Relaxed crystal structures

Al2WN4 (R-3), relaxed in r2SCAN:
{"group": "R-3", "cell": {"a": 14.134, "c": 9.479}, "sites": [["Al", "18f", 0.0192, 0.2132, 0.0831], ["Al", "18f", 0.0196, 0.2128, 0.4168], ["W", "18f", 0.2109, 0.1925, 0.25], ["N", "18f", 0.091, 0.2123, 0.2495], ["N", "18f", 0.332, 0.3325, 0.2501], ["N", "18f", 0.2091, 0.1205, 0.4153], ["N", "18f", 0.21, 0.1211, 0.0844]]}

FeAl3N4 (P-43m), relaxed in r2SCAN:
{"group": "P-43m", "cell": {"a": 4.413}, "sites": [["Fe", "1a", 0, 0, 0], ["Al", "3c", 0, 0.5, 0.5], ["N", "4e", 0.2566, 0.2566, 0.2566]]}

FeAl3N4 (P63mc), relaxed in r2SCAN:
{"group": "P6_3mc", "cell": {"a": 6.28, "c": 5.027}, "sites": [["Fe", "2b", "1/3", "2/3", 0], ["Al", "6c", 0.8341, 0.1659, 0.0033], ["N", "2b", "1/3", "2/3", 0.3964], ["N", "6c", 0.8382, 0.1618, 0.3802]]}

FeAl3N4 (P63mc), relaxed in PBEsol:
{"group": "P6_3mc", "cell": {"a": 6.276, "c": 5.018}, "sites": [["Fe", "2b", "1/3", "2/3", 0], ["Al", "6c", 0.8336, 0.1664, 0.0036], ["N", "2b", "1/3", "2/3", 0.3935], ["N", "6c", 0.8374, 0.1626, 0.3818]]}

FeAl4N5 (I-4), relaxed in r2SCAN:
{"group": "I-4", "cell": {"a": 6.962, "c": 4.402}, "sites": [["Fe", "2a", 0, 0, 0], ["Al", "8g", 0.1987, 0.4005, -0.0009], ["N", "8g", 0.1034, 0.2059, 0.2588], ["N", "2d", 0, 0.5, 0.75]]}

Al2WN4 (I-42d), relaxed in r2SCAN:
{"group": "I-42d", "cell": {"a": 6.975, "c": 6.848}, "sites": [["Al", "8d", 0.1261, 0.25, 0.125], ["W", "4b", 0, 0, 0.5], ["N", "16e", 0.281, 0.4703, 0.153]]}

Al2MoN4 (I-42d), relaxed in r2SCAN:
{"group": "I-42d", "cell": {"a": 6.966, "c": 6.833}, "sites": [["Al", "8d", 0.1274, 0.25, 0.125], ["Mo", "4b", 0, 0, 0.5], ["N", "16e", 0.2813, 0.4709, 0.153]]}

FeAl2N3 (I-4m2), relaxed in r2SCAN:
{"group": "I-4m2", "cell": {"a": 3.104, "c": 13.291}, "sites": [["Fe", "2a", 0, 0, 0], ["Al", "4e", 0, 0, 0.3319], ["N", "4f", 0, 0.5, 0.0875], ["N", "2d", 0, 0.5, 0.75]]}

FeAlN2 (P-4m2), relaxed in r2SCAN:
{"group": "P-4m2", "cell": {"a": 3.116, "c": 4.446}, "sites": [["Fe", "1a", 0, 0, 0], ["Al", "1c", 0.5, 0.5, 0.5], ["N", "2g", 0, 0.5, 0.2599]]}

FeAlN2 (P-4m2), relaxed in r2SCAN:
{"group": "P-4m2", "cell": {"a": 3.115, "c": 8.863}, "sites": [["Fe", "2g", 0, 0.5, 0.1266], ["Al", "2g", 0, 0.5, 0.6223], ["N", "1a", 0, 0, 0], ["N", "2f", 0.5, 0.5, 0.2574], ["N", "1d", 0, 0, 0.5]]}

FeAlN2 (P-4m2), relaxed in r2SCAN:
{"group": "P-4m2", "cell": {"a": 3.114, "c": 17.678}, "sites": [["Fe", "2g", 0, 0.5, 0.0634], ["Fe", "2g", 0, 0.5, 0.8098], ["Al", "2g", 0, 0.5, 0.3161], ["Al", "2g", 0, 0.5, 0.5613], ["N", "1a", 0, 0, 0], ["N", "1d", 0, 0, 0.5], ["N", "2e", 0, 0, 0.2558], ["N", "2f", 0.5, 0.5, 0.1268], ["N", "2f", 0.5, 0.5, 0.3775]]}
